Relaxed structures: amorphous Zn56Ge28Sn11Al5 oxide

A learned potential made each cell by melting and quenching, and DFT then relaxed it at 0 K.

A cell of the glass, with its volume free (Al2Ge11O58Sn5Zn23), relaxed in r2SCAN+rVV10:
99
Lattice="10.8012 0 0 0 10.8012 0 0 0 10.8012" pbc="T T T"
O 5.743 7.317 0.106
Ge 6.702 8.816 0.086
O 2.024 3.076 0.175
O 9.235 4.373 0.231
O 6.942 1.493 0.357
O 3.429 8.801 0.742
Sn 9.864 8.289 0.782
O 3.996 5.214 1.131
O 10.077 1.886 1.282
Zn 0.159 0.191 1.405
O 6.651 4.422 1.387
Ge 2.648 4.099 1.481
O 0.799 7.706 1.631
Zn 3.644 1.016 1.73
O 6.459 9.437 1.735
Sn 8.47 5.155 1.949
O 8.551 7.126 1.904
Zn 6.481 2.484 1.99
O 1.176 4.714 2.107
Zn 2.052 9.029 2.109
O 1.932 0.206 2.158
Zn 4.778 8.647 2.15
O 9.768 9.723 2.306
O 3.386 2.863 2.549
Zn 5.269 5.313 2.619
O 5.252 1.101 2.912
Ge 9.516 2.245 2.923
Zn 0.938 6.333 2.975
O 7.9 1.613 3.088
O 9.509 3.969 3.102
Zn 6.961 10.715 3.159
O 5.287 7.068 3.389
O 3.386 8.951 3.574
Zn 7.301 7.544 3.722
O 5.766 3.823 3.845
O 7.663 5.617 3.825
Zn 1.487 0.783 3.931
Zn 10.283 9.049 4.014
O 10.659 1.781 4.149
O 2.733 6.142 4.217
Sn 4.41 2.371 4.306
O 0.058 7.255 4.392
Al 3.902 7.477 4.418
O 6.81 9.308 4.514
O 3.067 1.027 5.035
Ge 7.105 4.351 4.977
O 1.066 10.029 5.194
O 2.934 3.471 5.306
Zn 3.476 9.985 5.411
O 9.248 10.217 5.375
Ge 2.233 5.03 5.474
O 8.548 7.717 5.623
Zn 10.215 3.106 5.683
O 8.359 3.461 5.726
O 0.484 4.833 5.722
O 5.737 2.126 5.778
O 3.916 8.17 6.018
O 6.15 5.305 6.109
Sn 10.194 6.626 6.148
Ge 7.719 9.282 6.061
Ge 10.675 0.002 6.257
O 0.411 1.659 6.68
Zn 2.347 2.048 6.658
O 3.007 5.715 6.917
O 7.314 10.722 7.021
Ge 5.879 0.965 7.056
O 4.494 10.666 7.062
Zn 2.524 7.789 7.261
O 0.723 7.295 7.443
O 6.704 8.153 7.363
O 8.964 5.839 7.543
Sn 6.93 6.191 7.66
O 10.454 10.019 7.818
Zn 5.08 9.011 7.946
O 3.155 3.157 8.119
Ge 3.569 4.848 8.356
O 5.943 1.764 8.592
O 5.219 5.326 8.73
O 3.466 8.382 8.833
O 1.985 0.435 8.986
O 10.768 4.513 8.977
Zn 0.964 6.279 9.107
Ge 0.262 0.096 9.202
O 10.184 1.587 9.521
Ge 9.319 5.419 9.487
O 7.558 5.719 9.521
O 2.699 5.71 9.631
Zn 2.92 2.041 9.655
O 5.861 9.888 9.74
Al 5.785 0.833 10.041
Zn 3.172 9.951 9.979
O 10.176 6.877 10.104
Zn 3.733 7.186 10.476
O 8.362 8.996 10.452
Zn 8.675 1.603 10.62
Zn 0.146 3.317 10.585
Zn 5.936 5.342 10.615
O 0.253 9.83 10.612
O 4.134 0.917 10.673

A cell of the glass, with its volume free (Al2Ge12O58Sn4Zn23), relaxed in r2SCAN+rVV10:
99
Lattice="10.5732 0 0 0 10.5732 0 0 0 10.5732" pbc="T T T"
O 10.103 1.822 0.251
O 2.174 3.729 0.512
Ge 8.6 0.92 0.554
Zn 3.21 2.043 0.561
Ge 6.39 5.711 0.558
O 3.551 6.648 0.849
Zn 5.876 2.52 0.991
O 6.076 7.335 1.068
O 7.939 5.133 1.19
Zn 9.746 5.939 1.26
Zn 0.492 3.039 1.416
O 5.433 4.46 1.496
Zn 3.461 4.88 1.466
Al 10.318 9.047 1.507
O 3.724 9.402 1.47
O 8.848 10.042 1.547
O 7.549 1.852 1.61
Al 4.469 7.835 1.851
O 4.329 1.796 2.109
O 10.01 7.527 2.35
O 1.002 9.889 2.407
O 10.386 4.504 2.583
Zn 4.618 0.052 3.024
Zn 6.809 5.042 2.996
O 5.558 8.835 3.032
O 1.402 2.568 3.192
Zn 7.869 0.17 3.335
Zn 8.978 3.065 3.299
O 3.218 7.553 3.295
O 2.694 4.833 3.375
O 9.437 1.253 3.617
Zn 3.324 2.474 3.641
Sn 0.751 0.72 3.822
O 5.384 6.228 3.759
O 7.86 6.53 3.889
Ge 6.545 7.773 4.008
Zn 2.144 8.944 3.972
O 7.292 3.605 4.075
Ge 0.854 4.5 4.143
O 2.882 0.332 4.213
O 6.195 0.861 4.166
Ge 3.664 6.116 4.168
Sn 9.657 7.603 4.304
O 7.995 9 4.327
O 0.623 6.274 4.745
O 4.616 3.229 4.835
Ge 6.191 2.447 4.91
O 0.24 9.249 4.857
O 9.906 3.769 4.978
O 1.747 3.948 5.694
O 6.1 8.198 5.723
O 0.883 1.212 5.818
O 3.494 6.089 5.916
Zn 8.101 4.485 6.037
O 2.732 8.724 6.006
Zn 2.701 0.155 6.202
O 8.976 7.559 6.239
Zn 1.687 7.048 6.302
Ge 7.699 8.833 6.335
O 7.224 2.656 6.355
Zn 3.519 4.12 6.487
Zn 10.298 10.318 6.533
Zn 4.347 7.993 6.638
O 8.333 10.442 6.573
Sn 0.228 3.043 6.713
O 6.637 5.472 6.978
O 9.585 4.566 7.431
O 4.59 2.978 7.483
O 5.955 0.61 7.739
O 9.746 1.728 7.779
Zn 9.51 6.503 7.837
O 3.034 0.736 7.923
Sn 7.796 1.431 7.906
O 0.691 7.232 7.932
O 7.354 8.394 8.062
Zn 5.994 3.93 8.291
Ge 6.627 6.665 8.302
O 0.442 10.035 8.292
O 5.026 7.572 8.356
Ge 4.525 1.441 8.471
O 1.307 3.001 8.498
O 2.648 5.377 8.65
Ge 0.885 8.553 9.056
Zn 6.311 9.63 9.11
Zn 0.698 1.192 9.209
O 7.484 3.023 9.151
O 8.151 6.25 9.2
Zn 8.855 4.319 9.355
Ge 1.519 4.42 9.524
O 5.719 5.474 9.518
Zn 3.718 6.715 9.525
O 2.623 8.55 9.451
O 7.921 0.27 9.632
O 4.752 10.431 9.798
O 4.725 2.445 9.961
O 10.529 4.931 10.232
O 0.026 8.328 10.525
Ge 3.236 9.885 10.453
O 2.071 0.612 10.56

A cell of the glass, with its volume free (Al2Ge11O58Sn5Zn23), relaxed in r2SCAN+rVV10:
99
Lattice="10.7068 0 0 0 10.7068 0 0 0 10.7068" pbc="T T T"
O 3.887 10.655 0.125
Ge 7.342 0.568 0.17
Ge 10.418 5.031 0.206
Zn 0.495 8.455 0.328
O 6.714 9.676 0.546
O 0.908 3.793 0.644
O 2.335 8.443 0.894
O 6.149 4.731 1.193
Zn 8.564 7.372 1.248
Zn 0.754 1.482 1.299
O 9.624 9.004 1.253
O 8.053 1.231 1.63
O 9.48 5.652 1.563
Zn 4.035 0.789 1.933
O 3.388 4.747 2.258
O 2.336 1.779 2.391
O 7.022 7.33 2.399
Ge 5.039 4.366 2.543
Zn 6.783 9.216 2.45
O 5.341 2.607 2.635
Zn 1.868 3.736 2.619
Zn 2.668 8.353 2.776
Ge 9.993 9.561 2.884
O 5.734 0.019 3.009
O 0.174 0.384 2.981
Zn 9.266 4.56 3.055
Sn 7.03 1.652 3.32
O 0.55 8.391 3.315
O 0.121 3.415 3.379
O 3.36 10.106 3.383
O 8.411 9.561 3.636
O 8.368 3.014 3.824
O 5.531 5.339 3.936
Al 6.932 6.432 3.868
Sn 1.931 0.665 4.133
O 2.796 7.238 4.29
O 8.516 5.812 4.385
Al 4.852 0.136 4.624
Ge 10.015 2.561 4.765
O 3.64 1.385 4.928
O 6.289 1.23 5.144
Zn 3.891 5.92 5.133
O 0.356 5.862 5.241
O 6.572 7.533 5.202
Sn 1.078 7.811 5.213
O 9.234 1.04 5.272
O 0.956 1.931 5.403
Zn 8.22 8.685 5.395
O 1.601 9.887 5.624
O 2.905 4.334 5.873
O 10.037 8.514 5.946
Ge 9.429 5.594 5.976
O 4.722 9.692 6.029
O 9.655 3.778 6.075
Zn 10.335 10.393 6.172
Zn 3.774 2.675 6.275
O 6.732 4.754 6.44
Zn 7.729 1.277 6.502
Ge 6.458 6.554 6.73
O 7.593 10.02 6.728
O 4.701 6.342 6.888
O 8.294 6.681 6.953
O 1.888 7.182 6.951
Sn 1.526 5.137 7.058
Zn 2.936 9.786 7.088
Ge 6.009 9.538 7.234
Zn 1.308 1.723 7.368
O 5.115 2.55 7.664
O 10.312 5.626 7.702
O 10.478 0.655 7.833
O 3.011 0.96 7.76
Ge 6.47 3.671 7.783
O 7.886 2.646 7.887
O 6.335 7.946 7.958
O 0.99 3.427 8.178
Zn 9.657 3.557 8.182
Zn 9.323 7.185 8.633
O 5.43 10.272 8.689
Zn 4.339 6.29 8.792
Zn 1.499 7.347 8.842
O 2.581 5.496 8.863
O 2.641 8.948 8.857
O 10.387 8.801 9.149
Sn 4.398 1.203 9.195
O 6.026 4.732 9.159
Ge 10.142 10.556 9.348
O 8.467 0.312 9.572
Zn 2.161 3.827 9.809
O 9.141 4.257 9.966
Zn 6.508 8.268 9.958
O 8.002 7.036 10.103
O 3.643 2.734 10.248
O 4.67 7.644 10.23
O 6.109 1.713 10.305
O 0.342 6.55 10.266
Ge 3.51 8.976 10.385
Zn 7.473 5.21 10.485
O 0.561 0.311 10.582
Zn 5.323 3.513 10.682

A cell of the glass, with its volume free (Al2Ge12O58Sn4Zn23), relaxed in r2SCAN+rVV10:
99
Lattice="10.6419 0 0 0 10.6419 0 0 0 10.6419" pbc="T T T"
O 9.054 2.414 0.123
Ge 2.68 4.381 0.45
O 1.238 3.355 0.495
O 10.101 5.646 0.52
Ge 8.658 9.202 0.5
O 7.943 7.629 0.613
Ge 7.546 3.012 0.789
Zn 1.214 7.138 1.044
O 3.734 1.702 1.147
Zn 2.698 9.618 1.347
O 6.568 1.72 1.393
O 5.874 6.233 1.469
O 1.212 0.333 1.559
Sn 5.089 8.107 1.872
O 7.905 4.26 2.013
O 3.482 4.425 2.039
O 9.023 10.031 2.042
O 3.159 7.656 2.087
Sn 9.91 4.761 2.323
Zn 7.747 6.89 2.391
O 4.315 9.976 2.443
O 0.643 8.397 2.503
Ge 0.05 10.033 2.598
Sn 5.044 1.541 2.651
Zn 5.835 4.794 2.668
O 1.112 5.638 2.709
O 10.473 3.011 3.023
O 6.727 8.414 2.961
Zn 1.512 1.782 3.157
Ge 2.509 4.893 3.483
O 9.157 6.217 3.48
O 5.345 3.257 3.66
O 3.341 1.234 3.885
Zn 2.045 7.776 3.863
O 0.269 0.376 4.006
O 5.788 0.445 4.141
Zn 7.277 9.845 4.067
O 2.079 3.481 4.44
O 6.188 5.408 4.544
O 3.154 6.148 4.502
Ge 4.125 10.225 4.461
O 2.546 9.423 4.744
Zn 0.018 3.305 4.918
O 7.708 2.796 5.019
O 5.051 8.666 5.032
Al 9.674 6.495 5.141
Zn 4.882 6.692 5.116
Ge 6.238 3.765 5.313
O 0.527 7.476 5.378
O 8.408 10.55 5.362
Zn 3.341 2.37 5.569
Zn 1.097 10.475 5.644
O 10.249 4.964 5.792
Ge 8.482 1.51 5.971
O 8.357 7.146 6.061
O 10.153 1.989 6.206
O 4.46 0.072 6.297
O 5.027 2.919 6.354
O 2.071 1.28 6.569
Ge 5.275 9.02 6.814
O 6.937 4.665 6.879
O 5.643 7.187 6.911
Ge 7.222 6.412 7.132
Ge 1.067 7.598 7.066
Zn 5.814 1.225 7.275
O 1.054 9.337 7.374
Al 0.064 4.898 7.485
O 7.742 1.753 7.63
O 2.569 6.858 7.603
O 6.581 9.813 7.637
Zn 2.967 0.013 7.727
Zn 0.806 2.155 7.745
O 1.573 4.021 7.755
O 10.575 6.602 8.039
O 4 9.043 8.105
Zn 3.198 4.905 8.219
Zn 7.678 3.672 8.366
O 9.594 3.977 8.438
O 7.627 6.425 8.838
O 0.012 0.912 9.087
O 4.6 5.962 9.1
Zn 8.734 1.083 9.249
O 5.38 1.175 9.23
Zn 0.693 9.709 9.275
O 2.628 0.995 9.427
Sn 3.507 7.576 9.403
Zn 6.008 9.888 9.523
Zn 9.303 6.842 9.737
O 3.728 3.599 9.865
Ge 4.03 1.838 10.074
O 6.791 3.898 10.092
Zn 10.246 3.919 10.193
Zn 6.224 5.818 10.164
O 7.77 10.344 10.19
O 10.09 8.649 10.263
O 2.108 8.713 10.309
O 2.271 5.966 10.461
Zn 1.076 1.471 10.63
O 5.003 8.559 10.555

A cell of the glass, with its volume free (Al2Ge11O58Sn5Zn23), relaxed in r2SCAN+rVV10:
99
Lattice="10.6557 0 0 0 10.6557 0 0 0 10.6557" pbc="T T T"
O 8.091 1.272 0.112
Zn 7.278 4.576 0.327
O 2.405 10.363 0.321
Ge 0.893 0.593 0.355
O 10.375 9.953 0.381
O 5.418 10.266 0.619
O 9.22 4.298 0.903
O 3.44 2.284 1.113
O 1.659 6.917 1.082
Zn 0.369 8.3 1.192
Zn 9.293 2.42 1.317
O 6.751 6.242 1.367
Zn 7.023 0.394 1.464
O 0.602 1.905 1.465
O 9.554 6.982 1.457
O 6.057 3.531 1.743
Zn 3.804 10.369 1.661
Zn 2.975 5.492 1.797
O 8.114 9.426 1.928
Zn 10.401 5.239 2.133
Ge 4.774 2.483 2.295
O 1.585 4.316 2.427
Sn 7.821 7.507 2.426
O 8.619 1.251 2.749
Al 1.972 2.421 2.674
Zn 5.909 5.178 2.76
O 5.682 1.008 2.878
O 0.376 9.22 2.915
O 2.441 0.646 2.985
O 3.346 8.906 3.008
O 4.155 5.701 3.352
O 3.618 2.932 3.545
Sn 9.237 10.142 3.543
Ge 1.911 9.761 3.58
O 6.192 8.309 3.673
Zn 4.382 7.518 3.8
O 10.535 5.564 4.043
Zn 7.298 1.881 4.114
O 1.044 2.739 4.21
Al 1.216 4.465 4.202
O 7.301 5.888 4.17
O 8.861 8.156 4.188
Zn 5.935 10.161 4.27
O 6.06 3.44 4.621
O 8.652 3.22 4.737
O 10.575 0.281 4.841
Zn 4.105 4.259 4.886
Zn 10.277 7.16 4.963
O 7.768 10.64 4.982
Zn 10.205 2.3 5.245
Ge 7.446 4.4 5.164
Zn 7.093 7.558 5.29
O 1.828 9.248 5.276
O 2.258 4.947 5.531
O 4.853 10.645 5.772
O 4.55 7.606 5.889
Zn 3.573 9.238 6.26
Ge 0.886 10.525 6.344
O 4.786 4.774 6.666
O 0.337 6.913 6.707
O 7.435 4.932 6.808
Zn 8.364 10.048 6.777
O 0.29 1.501 6.874
O 10.482 4.015 7.023
O 7.711 8.119 6.976
O 2.501 0.009 7.192
Ge 4.612 6.415 7.191
O 10.387 9.449 7.162
Sn 1.404 5.214 7.333
O 6.717 1.883 7.446
Sn 4.937 0.944 7.482
Zn 5.85 3.739 7.91
Zn 8.847 4.504 7.995
O 3.004 6.394 7.961
Ge 0.137 7.95 8.168
Ge 0.38 2.544 8.289
O 5.74 6.867 8.429
O 8.254 0.184 8.491
O 4.236 2.452 8.467
O 1.749 3.638 8.645
Ge 7.513 7.371 8.593
O 4.637 9.902 8.575
O 9.36 2.794 8.907
O 1.606 8.485 9.009
Ge 7.798 1.841 9.063
O 0.599 6.165 9.112
O 9.31 8.036 9.135
Zn 2.539 10.216 9.062
O 8.104 5.817 9.268
O 0.977 1.208 9.364
O 6.882 3.37 9.503
O 7.01 8.593 9.849
Zn 3.277 3.266 9.982
Sn 2.54 6.823 9.955
Ge 5.303 9.052 10.02
Zn 8.726 9.839 10.084
Zn 9.715 6.027 10.379
O 4.081 7.968 10.529
O 3.41 5.11 10.586

A cell of the glass, with its volume free (Al2Ge12O58Sn4Zn23), relaxed in r2SCAN+rVV10:
99
Lattice="10.7819 0 0 0 10.7819 0 0 0 10.7819" pbc="T T T"
Zn 9.499 1.007 0.058
O 8.026 2.426 0.242
O 8.422 10.115 0.275
O 5.65 0.294 0.394
O 7.741 7.138 0.532
O 1.804 9.629 0.753
Sn 3.575 10.521 0.887
O 1.648 5.896 0.99
Zn 8.581 5.429 1.115
Zn 1.15 2.132 1.224
Ge 7.039 10.317 1.29
Ge 6.227 6.894 1.423
O 2.948 1.487 1.478
O 10.549 0.812 1.694
O 6.746 5.13 1.841
O 6.107 8.885 1.758
Zn 7.139 2.986 1.882
O 10.523 8.064 2.023
O 3.762 4.567 2.117
Zn 0.51 9.807 2.176
O 7.493 0.676 2.545
Ge 2.15 5.129 2.492
Zn 3.827 2.619 2.687
O 1.099 3.67 2.674
O 3.931 9.889 2.755
O 5.201 6.976 2.886
O 9.309 5.689 2.97
O 5.684 2.729 3.089
Zn 9.326 1.244 3.166
O 8.608 3.09 3.314
Zn 5.39 4.815 3.285
Ge 9.58 7.426 3.287
O 7.972 8.135 3.353
Al 5.142 8.726 3.359
O 2.181 6.157 3.912
Zn 6.326 1.219 4.1
O 1.108 9.453 4.221
Ge 9.035 4.476 4.271
O 0.152 1.337 4.408
O 6.218 9.943 4.444
Zn 2.967 9.966 4.444
O 3.076 2.915 4.496
O 9.111 10.344 4.627
Sn 1.134 2.993 4.666
Ge 7.816 9.18 4.773
Zn 1.212 7.528 4.948
O 4.189 8.316 4.904
O 10.055 7.468 5.002
O 10.579 4.394 5.083
Zn 3.824 6.356 5.085
Al 0.026 10.528 5.143
O 5.169 5.004 5.202
O 7.967 5.045 5.565
O 6.887 2.159 5.715
O 3.236 0.454 5.805
O 7.326 8.1 6.065
Zn 5.465 8.779 6.343
Zn 3.331 2.387 6.379
Sn 6.417 4.015 6.429
O 2.224 6.556 6.497
Zn 8.824 6.883 6.629
O 1.464 3.182 6.754
O 0.316 10.584 6.822
Zn 0.846 4.998 6.916
Zn 7.373 0.959 7.032
O 4.843 3.01 7.38
O 2.354 9.15 7.413
O 8.365 10.228 7.397
O 5.081 10.345 7.527
Ge 3.27 10.649 7.485
O 10.197 5.917 7.58
O 4.599 7.546 7.734
Ge 2.829 7.526 7.855
O 5.772 5.211 8.13
Ge 9.943 10.393 8.1
O 7.755 3.45 8.184
O 2.816 1.311 8.309
Zn 1.085 2.133 8.587
O 7.965 6.861 8.559
Zn 8.925 5.073 8.723
Ge 4.583 4.018 8.817
O 6.652 1.048 8.886
O 10.189 1.081 9.044
Sn 6.072 7.027 9.017
O 3.111 4.769 9.186
O 10.23 8.979 9.154
Ge 5.59 10.421 9.343
O 2.203 7.274 9.448
O 6.533 8.949 9.454
Ge 7.048 2.626 9.6
O 3.887 10.018 9.741
Zn 8.524 8.393 9.976
O 5.517 3.322 10.15
Zn 1.071 8.674 10.102
O 1.038 2.934 10.305
O 9.578 4.916 10.468
Zn 0.621 4.703 10.643
Zn 3.241 6.051 10.681
O 5.092 6.69 10.761
